Relaxed crystal structures

CaZn2Al2 (I4/mmm), relaxed in r2SCAN+rVV10:
{"group": "I4/mmm", "cell": {"a": 4.097, "c": 11.205}, "sites": [["Ca", "2a", 0, 0, 0], ["Al", "4d", 0, 0.5, 0.25], ["Zn", "4e", 0, 0, 0.391]]}

CaNi2Al3 (P6/mmm), relaxed in r2SCAN+rVV10:
{"group": "P6/mmm", "cell": {"a": 5.328, "c": 3.902}, "sites": [["Ca", "1a", 0, 0, 0], ["Ni", "2c", "1/3", "2/3", 0], ["Al", "3g", 0.5, 0, 0.5]]}

CaPd2Al3 (P6/mmm), relaxed in r2SCAN+rVV10:
{"group": "P6/mmm", "cell": {"a": 5.437, "c": 4.159}, "sites": [["Ca", "1a", 0, 0, 0], ["Pd", "2c", "1/3", "2/3", 0], ["Al", "3g", 0.5, 0, 0.5]]}

CaRu2Al2B (P4/mmm), relaxed in r2SCAN+rVV10:
{"group": "P4/mmm", "cell": {"a": 4.185, "c": 5.499}, "sites": [["Ca", "1a", 0, 0, 0], ["B", "1b", 0, 0, 0.5], ["Ru", "2e", 0, 0.5, 0.5], ["Al", "2h", 0.5, 0.5, 0.2446]]}

CaOs2Al2B (P4/mmm), relaxed in r2SCAN+rVV10:
{"group": "P4/mmm", "cell": {"a": 4.196, "c": 5.517}, "sites": [["Ca", "1a", 0, 0, 0], ["B", "1b", 0, 0, 0.5], ["Os", "2e", 0, 0.5, 0.5], ["Al", "2h", 0.5, 0.5, 0.24]]}

CaCu2Al3 (P6/mmm), relaxed in r2SCAN+rVV10:
{"group": "P6/mmm", "cell": {"a": 5.368, "c": 4.038}, "sites": [["Ca", "1a", 0, 0, 0], ["Cu", "2c", "1/3", "2/3", 0], ["Al", "3g", 0.5, 0, 0.5]]}

CaPdCuAl3 (P-6m2), no spin, relaxed in r2SCAN+rVV10:
{"group": "P-6m2", "cell": {"a": 5.395, "c": 4.116}, "sites": [["Ca", "1a", 0, 0, 0], ["Pd", "1c", "1/3", "2/3", 0], ["Cu", "1e", "2/3", "1/3", 0], ["Al", "3k", 0.5018, 0.4982, 0.5]]}

Ca2Pd4Zn3Al3 (P6/mmm), relaxed in r2SCAN+rVV10:
{"group": "P6/mmm", "cell": {"a": 5.37, "c": 8.355}, "sites": [["Ca", "2e", 0, 0, 0.249], ["Pd", "4h", "1/3", "2/3", 0.2459], ["Al", "3f", 0.5, 0, 0], ["Zn", "3g", 0.5, 0, 0.5]]}

CaCu4Al (Cmmm), relaxed in BEEF-vdW:
{"group": "Cmmm", "cell": {"a": 5.281, "b": 8.843, "c": 4.182}, "sites": [["Ca", "2a", 0, 0, 0], ["Cu", "4i", 0, 0.3376, 0], ["Al", "2c", 0.5, 0, 0.5], ["Cu", "4f", 0.25, 0.25, 0.5]]}

CaAlSi (P-6m2), relaxed in BEEF-vdW:
{"group": "P-6m2", "cell": {"a": 4.205, "c": 4.384}, "sites": [["Ca", "1a", 0, 0, 0], ["Al", "1d", "1/3", "2/3", 0.5], ["Si", "1f", "2/3", "1/3", 0.5]]}

Ca2Pt4Zn3Al3 (P6/mmm), relaxed in r2SCAN+rVV10:
{"group": "P6/mmm", "cell": {"a": 5.4, "c": 8.259}, "sites": [["Ca", "2e", 0, 0, 0.2502], ["Pt", "4h", "1/3", "2/3", 0.2433], ["Al", "3f", 0.5, 0, 0], ["Zn", "3g", 0.5, 0, 0.5]]}
